Relaxed point defects in Ni3Ge (Pm-3m)

Each is one defect in a periodic cell, named by the atoms that it adds and removes. Nearby atoms may have rearranged, and its site needn't be the most stable one. Unless it was free, the lattice is the bulk crystal's, which may come from another functional.

One interstitial H atom (Ge9HNi27), relaxed in r2SCAN with the lattice free:
37
Lattice="10.6167 -3.5394 7.0781 3.5394 -7.0781 10.6167 10.6171 -10.6171 10.6171" pbc="T T T"
Ni 5.303 -3.548 5.303
Ni 5.302 -5.315 7.075
Ni 8.842 -7.083 8.834
Ni 7.073 -5.314 8.839
Ni 10.609 -5.312 8.838
Ni 8.845 -8.857 10.603
Ge 7.087 -7.098 10.596
Ge 10.6 -7.074 10.596
Ni 12.383 -10.651 12.378
Ni 7.079 -8.854 12.376
Ni 10.587 -8.856 12.377
H 12.382 -8.856 12.378
Ni 14.176 -8.856 12.378
Ni 12.382 -12.395 14.147
Ni 8.848 -8.856 14.15
Ge 10.601 -10.639 14.159
Ge 14.164 -10.638 14.159
Ge 17.677 -10.614 14.159
Ni 12.382 -8.857 14.172
Ni 12.381 -14.139 15.916
Ni 10.607 -12.397 15.918
Ni 14.154 -12.4 15.917
Ni 17.691 -12.398 15.916
Ni 12.381 -10.631 15.914
Ni 15.921 -10.629 15.921
Ge 14.164 -14.153 17.699
Ge 17.69 -14.165 17.686
Ni 12.379 -12.396 17.686
Ni 15.924 -12.394 17.686
Ge 14.14 -10.637 17.673
Ni 14.152 -15.934 19.455
Ni 15.923 -14.159 19.458
Ni 19.461 -14.164 19.452
Ni 15.921 -15.933 21.2
Ni 19.455 -15.934 21.222
Ge 17.702 -14.151 21.213
Ni 19.46 -17.704 22.994

One interstitial C atom (CGe16Ni48), relaxed in r2SCAN with the lattice free:
65
Lattice="-7.0953 -7.0953 0 0 7.0953 -7.0953 0 -7.0953 -7.0953" pbc="T T T"
C -5.319 -5.321 -12.42
Ni -3.54 -1.772 -12.42
Ni -1.773 -0.005 -12.42
Ni -5.319 -5.321 -10.591
Ge -3.498 -3.5 -10.598
Ni -5.319 -1.772 -10.641
Ni -1.771 -1.774 -10.645
Ge -0.045 -0.048 -10.598
Ni -1.773 1.774 -10.641
Ni -7.093 -8.869 -8.872
Ni -5.319 -7.1 -8.87
Ni -3.54 -5.321 -8.87
Ni -5.319 -3.543 -8.87
Ni -1.771 -3.547 -8.872
Ni -3.545 -1.774 -8.872
Ni -5.319 -0.005 -8.874
Ni -1.771 0 -8.872
Ni -3.54 1.774 -8.874
Ni -0.002 1.774 -8.87
Ni -5.319 -8.868 -7.103
Ge -7.087 -7.089 -7.092
Ge -3.552 -7.089 -7.092
Ni -5.319 -5.321 -7.099
Ni -1.773 -5.321 -7.103
Ge -7.087 -3.554 -7.092
Ge -3.552 -3.554 -7.092
Ge -0.045 -3.5 -7.146
Ni -5.319 -1.775 -7.103
Ni -1.771 -1.774 -7.099
Ge -3.498 -0.048 -7.146
Ni -1.77 1.774 -7.103
Ni -5.319 -10.588 -5.324
Ni -5.319 -7.096 -5.324
Ni -7.094 -5.321 -5.324
Ni -3.544 -5.321 -5.324
Ni -0.053 -5.321 -5.324
Ni -5.319 -3.547 -5.324
Ni -1.773 -3.543 -5.324
Ni -3.54 -1.775 -5.324
Ni -0.002 -1.772 -5.324
Ni -5.319 -0.055 -5.324
Ni -1.77 -0.005 -5.324
Ni -3.49 1.774 -5.324
Ni -1.77 3.553 -5.324
Ni -0.002 5.32 -5.324
Ge -7.087 -7.089 -3.557
Ge -3.552 -7.089 -3.557
Ge -7.087 -3.554 -3.557
Ge -3.552 -3.554 -3.557
Ni -1.771 -1.774 -3.55
Ni -5.319 -5.321 -3.55
Ge -0.045 -3.5 -3.503
Ni -5.319 -1.775 -3.546
Ge -3.498 -0.048 -3.503
Ni -1.77 1.774 -3.546
Ni -7.093 -8.869 -1.777
Ni -5.319 -3.543 -1.778
Ni -1.771 -3.547 -1.777
Ni -3.545 -1.774 -1.777
Ni -1.771 0 -1.777
Ni -0.002 1.774 -1.778
Ni -5.319 -5.321 -0.058
Ge -3.498 -3.5 -0.05
Ge -0.045 -0.048 -0.05
Ni -1.771 -1.774 -0.003

One interstitial N atom (Ge16NNi48), relaxed in r2SCAN with the lattice free:
65
Lattice="-7.0983 -7.0983 0 0 7.0983 -7.0983 0 -7.0983 -7.0983" pbc="T T T"
N -5.321 -5.324 -12.425
Ni -3.543 -1.773 -12.425
Ni -1.774 -0.004 -12.425
Ni -5.321 -5.324 -10.6
Ge -3.493 -3.495 -10.596
Ni -5.321 -1.773 -10.646
Ni -1.772 -1.775 -10.65
Ge -0.052 -0.054 -10.596
Ni -1.774 1.775 -10.646
Ni -7.096 -8.873 -8.876
Ni -5.321 -7.102 -8.874
Ni -3.543 -5.324 -8.874
Ni -5.321 -3.545 -8.874
Ni -1.772 -3.549 -8.876
Ni -3.546 -1.775 -8.876
Ni -5.321 -0.004 -8.877
Ni -1.772 -0.001 -8.876
Ni -3.543 1.775 -8.877
Ni -0.001 1.775 -8.874
Ge -0.052 -3.495 -7.155
Ge -3.493 -0.054 -7.155
Ni -5.321 -8.871 -7.105
Ge -7.089 -7.092 -7.095
Ge -3.553 -7.092 -7.095
Ni -5.321 -5.324 -7.102
Ni -1.774 -5.324 -7.105
Ge -7.089 -3.555 -7.095
Ge -3.553 -3.555 -7.095
Ni -5.321 -1.776 -7.105
Ni -1.772 -1.775 -7.102
Ni -1.77 1.775 -7.105
Ni -5.321 -10.597 -5.327
Ni -5.321 -7.099 -5.327
Ni -7.096 -5.324 -5.327
Ni -3.546 -5.324 -5.327
Ni -0.048 -5.324 -5.327
Ni -5.321 -3.549 -5.327
Ni -1.774 -3.545 -5.327
Ni -3.543 -1.776 -5.327
Ni -0.001 -1.773 -5.327
Ni -5.321 -0.05 -5.327
Ni -1.77 -0.004 -5.327
Ni -3.496 1.775 -5.327
Ni -1.77 3.553 -5.327
Ni -0.001 5.322 -5.327
Ge -7.089 -7.092 -3.558
Ge -3.553 -7.092 -3.558
Ni -5.321 -5.324 -3.552
Ge -7.089 -3.555 -3.558
Ge -3.553 -3.555 -3.558
Ni -1.772 -1.775 -3.551
Ge -0.052 -3.495 -3.498
Ni -5.321 -1.776 -3.548
Ge -3.493 -0.054 -3.498
Ni -1.77 1.775 -3.548
Ni -7.096 -8.873 -1.777
Ni -5.321 -3.545 -1.779
Ni -1.772 -3.549 -1.777
Ni -3.546 -1.775 -1.777
Ni -1.772 -0.001 -1.777
Ni -0.001 1.775 -1.779
Ni -5.321 -5.324 -0.053
Ge -3.493 -3.495 -0.057
Ge -0.052 -0.054 -0.057
Ni -1.772 -1.775 -0.003

One interstitial He atom (Ge16HeNi48), relaxed in r2SCAN with the lattice free:
65
Lattice="-7.0891 -7.0891 0 -0.0145 7.1036 -7.1036 0 -7.0891 -7.0891" pbc="T T T"
Ni -1.778 -1.746 -14.176
Ni -1.745 -3.492 -12.406
Ni -0.032 -1.779 -12.406
He -4.662 -5.951 -11.747
Ni -5.312 -8.797 -10.647
Ni -1.816 -5.301 -10.647
Ge -3.55 -3.488 -10.635
Ge -0.007 -3.517 -10.636
Ni -1.792 -1.732 -10.641
Ge -0.036 0.026 -10.635
Ni -5.479 -5.134 -10.525
Ni -5.336 -10.598 -8.881
Ni -5.312 -7.051 -8.901
Ni -3.562 -5.301 -8.901
Ni -0.015 -5.277 -8.881
Ni -1.788 -3.512 -8.873
Ni -7.09 -1.746 -8.863
Ni -3.556 -1.732 -8.877
Ni -0.012 -1.736 -8.873
Ni -1.792 0.032 -8.877
Ni -1.778 3.566 -8.863
Ni -3.539 -8.885 -8.813
Ni -1.728 -7.074 -8.813
Ni -5.321 -3.492 -8.83
Ni -0.032 1.797 -8.83
Ni -5.335 -12.367 -7.13
Ge -3.561 -10.578 -7.12
Ni -5.336 -8.817 -7.1
Ge -3.555 -7.058 -7.082
Ge -0.034 -7.052 -7.12
Ni -5.314 -5.299 -7.092
Ni -1.796 -5.277 -7.1
Ge -7.094 -3.519 -7.09
Ge -3.55 -3.517 -7.092
Ge -0.013 -3.511 -7.098
Ni -5.321 -1.779 -7.117
Ni -1.788 -1.736 -7.097
Ge -3.55 0.026 -7.121
Ge -0.007 0.027 -7.092
Ni -1.745 1.797 -7.117
Ni -5.479 -0.084 -5.475
Ni -3.44 1.955 -5.475
Ni -5.335 -10.568 -5.331
Ni -3.546 -8.839 -5.319
Ni -5.319 -7.065 -5.315
Ni -1.774 -7.067 -5.319
Ni -7.095 -5.299 -5.311
Ni -3.548 -5.294 -5.315
Ni -0.045 -5.278 -5.331
Ni -5.314 -3.518 -5.311
Ni -1.796 -3.509 -5.332
Ni -3.562 -1.708 -5.309
Ni -0.015 -1.728 -5.332
Ni -1.816 0.038 -5.309
Ge -7.085 -7.058 -3.551
Ge -3.555 -3.528 -3.551
Ge -0.034 -3.489 -3.557
Ni -5.323 -8.839 -3.542
Ge -3.551 -7.062 -3.547
Ni -5.319 -5.294 -3.544
Ni -1.774 -5.29 -3.542
Ni -1.728 -1.796 -3.535
Ge -3.37 -0.154 -3.366
Ni -5.323 -7.067 -1.77
Ni -3.546 -5.29 -1.77

One interstitial O atom (Ge16Ni48O, net moment 3.2 μB), relaxed in r2SCAN with the lattice free:
65
Lattice="-7.1062 -7.1062 0 0 7.1062 -7.1062 0 -7.1062 -7.1062" pbc="T T T"
O -5.323 -5.325 -12.434
Ni -3.534 -1.762 -12.434
Ni -1.78 -0.007 -12.434
Ni -1.77 -1.772 -10.654
Ge -3.498 -3.5 -10.609
Ni -5.323 -1.762 -10.646
Ge -0.041 -0.044 -10.609
Ni -1.78 1.781 -10.646
Ni -5.323 -5.325 -10.537
Ni -7.103 -8.878 -8.881
Ni -5.323 -7.113 -8.871
Ni -3.534 -5.325 -8.871
Ni -5.323 -3.537 -8.871
Ni -1.77 -3.545 -8.881
Ni -3.542 -1.772 -8.881
Ni -5.323 -0.007 -8.891
Ni -1.77 0.001 -8.881
Ni -3.534 1.781 -8.891
Ni -0.005 1.781 -8.871
Ge -0.041 -3.5 -7.153
Ge -3.498 -0.044 -7.153
Ni -5.323 -8.868 -7.116
Ge -7.094 -7.096 -7.099
Ge -3.551 -7.096 -7.099
Ni -5.323 -5.325 -7.103
Ni -1.78 -5.325 -7.116
Ge -7.094 -3.554 -7.099
Ge -3.551 -3.554 -7.099
Ni -5.323 -1.782 -7.116
Ni -1.77 -1.772 -7.108
Ni -1.759 1.781 -7.116
Ni -5.323 -10.534 -5.328
Ni -5.323 -7.1 -5.328
Ni -7.098 -5.325 -5.328
Ni -3.547 -5.325 -5.328
Ni -0.113 -5.325 -5.328
Ni -5.323 -3.55 -5.328
Ni -1.78 -3.537 -5.328
Ni -3.534 -1.782 -5.328
Ni -0.005 -1.762 -5.328
Ni -5.323 -0.116 -5.328
Ni -1.759 -0.007 -5.328
Ni -3.426 1.781 -5.328
Ni -1.759 3.569 -5.328
Ni -0.005 5.324 -5.328
Ge -7.094 -7.096 -3.557
Ge -3.551 -7.096 -3.557
Ni -5.323 -5.325 -3.553
Ge -7.094 -3.554 -3.557
Ge -3.551 -3.554 -3.557
Ge -0.041 -3.5 -3.503
Ni -5.323 -1.782 -3.54
Ni -1.77 -1.772 -3.548
Ge -3.498 -0.044 -3.503
Ni -1.759 1.781 -3.54
Ni -7.103 -8.878 -1.775
Ni -5.323 -3.537 -1.785
Ni -1.77 -3.545 -1.775
Ni -3.542 -1.772 -1.775
Ni -1.77 0.001 -1.775
Ni -0.005 1.781 -1.785
Ni -5.323 -5.325 -0.119
Ge -3.498 -3.5 -0.046
Ni -1.77 -1.772 -0.002
Ge -0.041 -0.044 -0.046
